Relaxed structures from a DFT study of CH3F adsorbed on Ru(0001)

They can include metastable forms and reference structures, such as a clean host or a free molecule. Learned potentials proposed many of the starting structures, and made any amorphous part.

A slab (CFH3Ru64), relaxed in rev-vdW-DF2 with the first 32 atoms held:
69
Lattice="10.8425 0 0 -5.4212 9.3898 0 0 0 25" pbc="T T F"
Ru 0 1.565 6
Ru 2.711 1.565 6
Ru 5.421 1.565 6
Ru 8.132 1.565 6
Ru -1.355 3.912 6
Ru 1.355 3.912 6
Ru 4.066 3.912 6
Ru 6.777 3.912 6
Ru -2.711 6.26 6
Ru 0 6.26 6
Ru 2.711 6.26 6
Ru 5.421 6.26 6
Ru -4.066 8.607 6
Ru -1.355 8.607 6
Ru 1.355 8.607 6
Ru 4.066 8.607 6
Ru 1.355 0.783 8.138
Ru 4.066 0.783 8.138
Ru 6.777 0.783 8.138
Ru 9.487 0.783 8.138
Ru 0 3.13 8.138
Ru 2.711 3.13 8.138
Ru 5.421 3.13 8.138
Ru 8.132 3.13 8.138
Ru -1.355 5.477 8.138
Ru 1.355 5.477 8.138
Ru 4.066 5.477 8.138
Ru 6.777 5.477 8.138
Ru -2.711 7.825 8.138
Ru 0 7.825 8.138
Ru 2.711 7.825 8.138
Ru 5.421 7.825 8.138
Ru 0.006 1.562 10.268
Ru 2.718 1.563 10.271
Ru 5.428 1.563 10.27
Ru 8.139 1.561 10.268
Ru -1.348 3.908 10.269
Ru 1.363 3.908 10.266
Ru 4.073 3.908 10.273
Ru 6.783 3.909 10.267
Ru -2.706 6.255 10.27
Ru 0.009 6.255 10.27
Ru 2.718 6.256 10.274
Ru 5.428 6.256 10.274
Ru -4.06 8.602 10.269
Ru -1.348 8.604 10.265
Ru 1.363 8.602 10.269
Ru 4.073 8.603 10.264
Ru 1.356 0.781 12.332
Ru 4.069 0.782 12.332
Ru 6.781 0.781 12.333
Ru 9.49 0.777 12.333
Ru 0.006 3.13 12.333
Ru 2.706 3.115 12.33
Ru 5.431 3.116 12.329
Ru 8.132 3.13 12.333
Ru -1.353 5.474 12.332
Ru 1.344 5.476 12.329
Ru 6.793 5.477 12.329
Ru -2.71 7.822 12.332
Ru 0.005 7.822 12.332
Ru 2.707 7.837 12.328
Ru 5.432 7.837 12.328
Ru 4.069 5.478 12.357
F 4.072 5.355 14.831
H 3.099 7.056 15.42
H 4.905 7.122 15.441
C 4.021 6.51 15.661
H 4.021 6.154 16.698

A slab (CFH3Ru64), relaxed in rev-vdW-DF2 with the first 32 atoms held:
69
Lattice="10.8425 0 0 -5.4212 9.3898 0 0 0 25" pbc="T T F"
Ru 0 1.565 6
Ru 2.711 1.565 6
Ru 5.421 1.565 6
Ru 8.132 1.565 6
Ru -1.355 3.912 6
Ru 1.355 3.912 6
Ru 4.066 3.912 6
Ru 6.777 3.912 6
Ru -2.711 6.26 6
Ru 0 6.26 6
Ru 2.711 6.26 6
Ru 5.421 6.26 6
Ru -4.066 8.607 6
Ru -1.355 8.607 6
Ru 1.355 8.607 6
Ru 4.066 8.607 6
Ru 1.355 0.783 8.138
Ru 4.066 0.783 8.138
Ru 6.777 0.783 8.138
Ru 9.487 0.783 8.138
Ru 0 3.13 8.138
Ru 2.711 3.13 8.138
Ru 5.421 3.13 8.138
Ru 8.132 3.13 8.138
Ru -1.355 5.477 8.138
Ru 1.355 5.477 8.138
Ru 4.066 5.477 8.138
Ru 6.777 5.477 8.138
Ru -2.711 7.825 8.138
Ru 0 7.825 8.138
Ru 2.711 7.825 8.138
Ru 5.421 7.825 8.138
Ru 0.007 1.563 10.271
Ru 2.717 1.563 10.27
Ru 5.429 1.561 10.269
Ru 8.138 1.562 10.268
Ru -1.347 3.908 10.266
Ru 1.363 3.908 10.273
Ru 4.072 3.909 10.267
Ru 6.784 3.908 10.269
Ru -2.702 6.255 10.27
Ru 0.007 6.256 10.274
Ru 2.717 6.256 10.274
Ru 5.426 6.255 10.27
Ru -4.059 8.603 10.265
Ru -1.347 8.602 10.269
Ru 1.363 8.603 10.264
Ru 4.072 8.602 10.269
Ru 1.358 0.782 12.332
Ru 4.071 0.781 12.333
Ru 6.779 0.777 12.334
Ru 9.488 0.781 12.332
Ru -0.004 3.115 12.33
Ru 2.721 3.116 12.329
Ru 5.422 3.13 12.333
Ru 8.138 3.13 12.333
Ru -1.366 5.476 12.329
Ru 4.083 5.477 12.329
Ru 6.779 5.474 12.332
Ru -2.705 7.822 12.332
Ru -0.004 7.836 12.328
Ru 2.722 7.837 12.329
Ru 5.422 7.822 12.332
Ru 1.358 5.478 12.357
F 1.361 5.352 14.831
H 0.45 7.082 15.436
H 2.258 7.09 15.432
C 1.357 6.506 15.663
H 1.361 6.148 16.699

A slab (CFH3Ru64), relaxed in rev-vdW-DF2 with the first 32 atoms held:
69
Lattice="10.8425 0 0 -5.4212 9.3898 0 0 0 25" pbc="T T F"
Ru 0 1.565 6
Ru 2.711 1.565 6
Ru 5.421 1.565 6
Ru 8.132 1.565 6
Ru -1.355 3.912 6
Ru 1.355 3.912 6
Ru 4.066 3.912 6
Ru 6.777 3.912 6
Ru -2.711 6.26 6
Ru 0 6.26 6
Ru 2.711 6.26 6
Ru 5.421 6.26 6
Ru -4.066 8.607 6
Ru -1.355 8.607 6
Ru 1.355 8.607 6
Ru 4.066 8.607 6
Ru 1.355 0.783 8.138
Ru 4.066 0.783 8.138
Ru 6.777 0.783 8.138
Ru 9.487 0.783 8.138
Ru 0 3.13 8.138
Ru 2.711 3.13 8.138
Ru 5.421 3.13 8.138
Ru 8.132 3.13 8.138
Ru -1.355 5.477 8.138
Ru 1.355 5.477 8.138
Ru 4.066 5.477 8.138
Ru 6.777 5.477 8.138
Ru -2.711 7.825 8.138
Ru 0 7.825 8.138
Ru 2.711 7.825 8.138
Ru 5.421 7.825 8.138
Ru 0.007 1.561 10.274
Ru 2.715 1.56 10.27
Ru 5.43 1.56 10.27
Ru 8.138 1.561 10.274
Ru -1.348 3.907 10.267
Ru 1.361 3.907 10.27
Ru 4.073 3.908 10.266
Ru 6.785 3.907 10.27
Ru -2.703 6.256 10.269
Ru 0.006 6.256 10.268
Ru 2.718 6.257 10.268
Ru 5.428 6.258 10.268
Ru -4.06 8.604 10.266
Ru -1.348 8.603 10.269
Ru 1.363 8.604 10.266
Ru 4.073 8.604 10.273
Ru 1.371 0.78 12.33
Ru 4.069 0.779 12.333
Ru 6.765 0.779 12.329
Ru 0.011 3.141 12.33
Ru 2.713 3.128 12.332
Ru 5.426 3.127 12.332
Ru 8.128 3.14 12.329
Ru -1.352 5.473 12.333
Ru 1.357 5.478 12.332
Ru 4.069 5.478 12.332
Ru 6.779 5.478 12.332
Ru -2.711 7.825 12.334
Ru 0.007 7.825 12.334
Ru 2.705 7.811 12.328
Ru 5.432 7.811 12.328
Ru 9.489 0.78 12.357
F 9.496 0.894 14.836
H 2.898 8.704 15.391
H 4.685 8.441 15.482
C 3.865 9.147 15.666
H 9.286 0.118 16.701

A slab (CFH3Ru64), relaxed in rev-vdW-DF2 with the first 32 atoms held:
69
Lattice="10.8425 0 0 -5.4212 9.3898 0 0 0 25" pbc="T T F"
Ru 0 1.565 6
Ru 2.711 1.565 6
Ru 5.421 1.565 6
Ru 8.132 1.565 6
Ru -1.355 3.912 6
Ru 1.355 3.912 6
Ru 4.066 3.912 6
Ru 6.777 3.912 6
Ru -2.711 6.26 6
Ru 0 6.26 6
Ru 2.711 6.26 6
Ru 5.421 6.26 6
Ru -4.066 8.607 6
Ru -1.355 8.607 6
Ru 1.355 8.607 6
Ru 4.066 8.607 6
Ru 1.355 0.783 8.138
Ru 4.066 0.783 8.138
Ru 6.777 0.783 8.138
Ru 9.487 0.783 8.138
Ru 0 3.13 8.138
Ru 2.711 3.13 8.138
Ru 5.421 3.13 8.138
Ru 8.132 3.13 8.138
Ru -1.355 5.477 8.138
Ru 1.355 5.477 8.138
Ru 4.066 5.477 8.138
Ru 6.777 5.477 8.138
Ru -2.711 7.825 8.138
Ru 0 7.825 8.138
Ru 2.711 7.825 8.138
Ru 5.421 7.825 8.138
Ru 0.008 1.561 10.268
Ru 2.718 1.561 10.274
Ru 5.429 1.561 10.274
Ru 8.136 1.56 10.27
Ru -1.348 3.908 10.266
Ru 1.363 3.907 10.268
Ru 4.074 3.907 10.266
Ru 6.783 3.908 10.27
Ru -2.703 6.257 10.27
Ru 0.006 6.259 10.27
Ru 2.718 6.256 10.268
Ru 5.428 6.256 10.268
Ru -4.058 8.603 10.266
Ru -1.348 8.603 10.274
Ru 1.362 8.604 10.267
Ru 4.073 8.602 10.268
Ru 1.344 0.779 12.327
Ru 6.794 0.781 12.329
Ru 9.491 0.78 12.332
Ru 0.005 3.127 12.331
Ru 2.708 3.142 12.327
Ru 5.431 3.141 12.33
Ru 8.134 3.128 12.332
Ru -1.352 5.477 12.332
Ru 1.36 5.475 12.332
Ru 4.068 5.471 12.334
Ru 6.778 5.477 12.333
Ru -2.716 7.811 12.33
Ru 0.009 7.811 12.329
Ru 2.712 7.824 12.333
Ru 5.428 7.826 12.334
Ru 4.068 0.781 12.357
F 4.17 0.721 14.832
H 2.218 0.818 15.439
H 3.127 2.381 15.421
C 3.174 1.311 15.661
H 3.486 1.142 16.698
